Relaxed structures from a DFT study of B on Si's site next to Te on Si's site in Si (Fd-3m)

They can include metastable forms, forms that only their symmetry keeps from distorting, and reference structures, such as a clean host or a free molecule. Many lattices were held, and may come from another functional. Learned potentials proposed many of the starting structures, and made any amorphous part.

A supercell with the defect (1 B, 62 Si and 1 Te atoms, charge +1), relaxed in r2SCAN:
64
Lattice="10.8884 0 0 0 0 10.8885 0 -10.8885 0" pbc="T T T"
Si 0.66 -10.177 0.649
Si 6.128 -10.206 0.679
Si 3.401 -7.464 0.701
Si 8.845 -7.486 0.679
Si 0.709 -4.797 0.664
Si 6.105 -4.763 0.704
Si 3.446 -2.073 0.66
Si 8.824 -2.019 0.661
Si 10.092 -3.532 1.946
Si 2.18 -0.554 1.917
Si 4.778 -8.831 2.033
Si 10.213 -8.833 2.044
Si 7.478 -6.133 2.039
Si 7.468 -0.687 2.049
Si 2.06 -6.09 2.097
Si 4.73 -3.429 2.101
Si 3.445 -10.185 3.437
Si 8.822 -10.186 3.38
Si 0.681 -7.479 3.404
Si 6.107 -7.468 3.414
Si 6.112 -2.049 3.411
Si 8.822 -4.806 3.451
Te 0.801 -2.137 3.499
Si 3.297 -4.67 3.555
Si 2.042 -8.835 4.762
Si 7.471 -8.836 4.775
Si 4.738 -6.102 4.772
Si 10.265 -6.098 4.786
Si 7.464 -3.411 4.773
Si 4.73 -0.739 4.791
B 2.175 -3.533 4.893
Si 10.092 -0.582 4.893
Si 0.823 -4.66 6.018
Si 3.298 -2.194 6.031
Si 6.106 -10.232 6.126
Si 3.411 -7.492 6.136
Si 8.864 -7.474 6.124
Si 6.118 -4.782 6.145
Si 0.709 -10.191 6.159
Si 8.823 -2.089 6.167
Si 4.772 -8.854 7.488
Si 10.208 -8.839 7.493
Si 2.054 -6.096 7.457
Si 7.496 -6.131 7.492
Si 4.738 -3.409 7.464
Si 10.267 -3.427 7.457
Si 2.063 -0.735 7.451
Si 7.48 -0.678 7.495
Si 3.405 -10.229 8.825
Si 8.846 -10.208 8.85
Si 0.689 -7.465 8.824
Si 8.866 -4.764 8.834
Si 6.11 -2.054 8.83
Si 0.684 -2.044 8.838
Si 6.128 -7.491 8.851
Si 3.412 -4.776 8.853
Si 2.062 -8.825 10.185
Si 7.49 -8.847 10.208
Si 4.771 -6.127 10.215
Si 10.21 -6.133 10.198
Si 2.045 -3.401 10.197
Si 7.475 -3.414 10.198
Si 4.78 -0.674 10.192
Si 10.216 -0.686 10.193

A supercell with the defect (1 B, 62 Si and 1 Te atoms, charge +1), relaxed in HSE06:
64
Lattice="10.8884 0 0 0 0 10.8885 0 -10.8885 0" pbc="T T T"
Si 0.659 -10.178 0.651
Si 6.127 -10.206 0.679
Si 3.402 -7.464 0.701
Si 8.845 -7.486 0.679
Si 0.71 -4.797 0.664
Si 6.106 -4.763 0.704
Si 3.445 -2.075 0.661
Si 8.824 -2.018 0.661
Si 10.095 -3.531 1.947
Si 2.178 -0.557 1.921
Si 4.777 -8.831 2.034
Si 10.213 -8.832 2.044
Si 7.479 -6.132 2.039
Si 7.468 -0.687 2.049
Si 2.061 -6.09 2.097
Si 4.73 -3.43 2.101
Si 3.445 -10.186 3.439
Si 8.822 -10.187 3.38
Si 0.681 -7.479 3.404
Si 6.107 -7.468 3.414
Si 6.111 -2.049 3.411
Si 8.822 -4.806 3.452
Te 0.799 -2.139 3.501
Si 3.294 -4.667 3.556
Si 2.043 -8.834 4.762
Si 7.472 -8.836 4.775
Si 4.736 -6.101 4.771
Si 10.267 -6.097 4.787
Si 7.465 -3.41 4.773
Si 4.73 -0.739 4.792
B 2.168 -3.523 4.885
Si 10.095 -0.585 4.892
Si 0.826 -4.656 6.015
Si 3.296 -2.195 6.029
Si 6.106 -10.232 6.126
Si 3.411 -7.492 6.137
Si 8.865 -7.474 6.124
Si 6.118 -4.783 6.144
Si 0.711 -10.192 6.159
Si 8.823 -2.091 6.168
Si 4.772 -8.854 7.488
Si 10.209 -8.839 7.493
Si 2.053 -6.095 7.455
Si 7.496 -6.132 7.492
Si 4.738 -3.409 7.463
Si 10.268 -3.428 7.456
Si 2.064 -0.736 7.45
Si 7.48 -0.678 7.495
Si 3.404 -10.23 8.826
Si 8.846 -10.208 8.849
Si 0.689 -7.465 8.824
Si 8.866 -4.765 8.834
Si 6.109 -2.054 8.83
Si 0.684 -2.045 8.838
Si 6.127 -7.491 8.852
Si 3.412 -4.776 8.852
Si 2.061 -8.826 10.186
Si 7.49 -8.847 10.208
Si 4.772 -6.127 10.214
Si 10.21 -6.133 10.199
Si 2.045 -3.401 10.196
Si 7.475 -3.414 10.197
Si 4.779 -0.675 10.193
Si 10.216 -0.685 10.192

A supercell with the defect (1 B, 62 Si and 1 Te atoms, charge +1), relaxed in PBEsol:
64
Lattice="10.8884 0 0 0 0 10.8885 0 -10.8885 0" pbc="T T T"
Si 0.661 -10.175 0.648
Si 6.129 -10.207 0.68
Si 3.401 -7.462 0.702
Si 8.848 -7.489 0.68
Si 0.712 -4.798 0.664
Si 6.106 -4.763 0.706
Si 3.451 -2.079 0.659
Si 8.824 -2.019 0.663
Si 10.088 -3.54 1.949
Si 2.192 -0.549 1.913
Si 4.779 -8.83 2.033
Si 10.214 -8.834 2.046
Si 7.482 -6.133 2.038
Si 2.064 -6.086 2.099
Si 4.727 -3.436 2.106
Si 7.467 -0.689 2.051
Si 3.45 -10.184 3.443
Si 8.822 -10.188 3.381
Si 0.681 -7.476 3.403
Si 6.105 -7.464 3.415
Si 6.109 -2.05 3.411
Si 8.821 -4.81 3.461
Te 0.806 -2.137 3.498
Si 3.284 -4.659 3.564
Si 2.041 -8.833 4.761
Si 7.47 -8.835 4.775
Si 4.731 -6.097 4.77
Si 10.271 -6.096 4.793
Si 7.459 -3.413 4.775
Si 4.727 -0.743 4.798
B 2.155 -3.508 4.871
Si 10.088 -0.586 4.901
Si 0.833 -4.646 6.007
Si 3.286 -2.202 6.022
Si 6.107 -10.235 6.125
Si 3.412 -7.493 6.136
Si 8.865 -7.474 6.124
Si 6.115 -4.785 6.148
Si 0.712 -10.192 6.16
Si 8.822 -2.1 6.172
Si 2.055 -6.09 7.45
Si 2.066 -0.738 7.448
Si 4.773 -8.855 7.488
Si 10.208 -8.84 7.493
Si 7.497 -6.133 7.493
Si 4.732 -3.407 7.46
Si 10.271 -3.434 7.457
Si 7.483 -0.678 7.495
Si 3.403 -10.23 8.824
Si 0.689 -7.461 8.82
Si 8.866 -4.764 8.836
Si 6.108 -2.054 8.828
Si 0.684 -2.044 8.836
Si 8.848 -10.209 8.851
Si 6.128 -7.492 8.852
Si 3.413 -4.776 8.853
Si 2.063 -8.822 10.182
Si 7.491 -8.848 10.208
Si 4.774 -6.128 10.215
Si 10.21 -6.133 10.2
Si 2.045 -3.4 10.196
Si 7.473 -3.414 10.198
Si 4.78 -0.672 10.192
Si 10.218 -0.688 10.194

A supercell with the defect (1 B, 62 Si and 1 Te atoms, charge +1), relaxed in RPBE:
64
Lattice="10.8884 0 0 0 0 10.8885 0 -10.8885 0" pbc="T T T"
Si 0.661 -10.175 0.648
Si 6.128 -10.206 0.679
Si 3.401 -7.463 0.702
Si 8.847 -7.487 0.678
Si 0.712 -4.798 0.664
Si 6.106 -4.763 0.705
Si 3.449 -2.077 0.659
Si 8.824 -2.018 0.661
Si 10.088 -3.539 1.946
Si 2.189 -0.549 1.912
Si 4.778 -8.83 2.033
Si 10.214 -8.833 2.045
Si 7.48 -6.133 2.039
Si 2.064 -6.087 2.098
Si 4.729 -3.434 2.103
Si 7.467 -0.689 2.05
Si 3.449 -10.184 3.442
Si 8.821 -10.186 3.379
Si 0.682 -7.477 3.403
Si 6.106 -7.466 3.415
Si 6.11 -2.049 3.411
Si 8.821 -4.81 3.458
Te 0.804 -2.136 3.498
Si 3.29 -4.663 3.56
Si 2.042 -8.834 4.761
Si 7.47 -8.836 4.775
Si 4.734 -6.1 4.77
Si 10.269 -6.098 4.792
Si 7.461 -3.412 4.774
Si 4.728 -0.743 4.796
B 2.164 -3.519 4.882
Si 10.087 -0.582 4.899
Si 0.829 -4.651 6.012
Si 3.291 -2.198 6.027
Si 6.107 -10.234 6.125
Si 3.411 -7.493 6.136
Si 8.865 -7.474 6.124
Si 6.116 -4.785 6.146
Si 0.711 -10.191 6.16
Si 8.822 -2.096 6.17
Si 2.065 -0.737 7.449
Si 4.772 -8.855 7.488
Si 10.208 -8.84 7.494
Si 2.053 -6.093 7.453
Si 7.497 -6.133 7.493
Si 4.736 -3.408 7.463
Si 10.269 -3.432 7.457
Si 7.481 -0.679 7.495
Si 3.403 -10.229 8.824
Si 0.689 -7.462 8.822
Si 8.866 -4.764 8.834
Si 6.109 -2.055 8.829
Si 0.684 -2.044 8.837
Si 8.848 -10.209 8.85
Si 6.128 -7.492 8.851
Si 3.413 -4.776 8.853
Si 2.063 -8.823 10.183
Si 7.491 -8.848 10.208
Si 4.773 -6.128 10.215
Si 10.211 -6.133 10.199
Si 2.045 -3.401 10.196
Si 7.474 -3.414 10.198
Si 4.779 -0.673 10.191
Si 10.218 -0.687 10.194
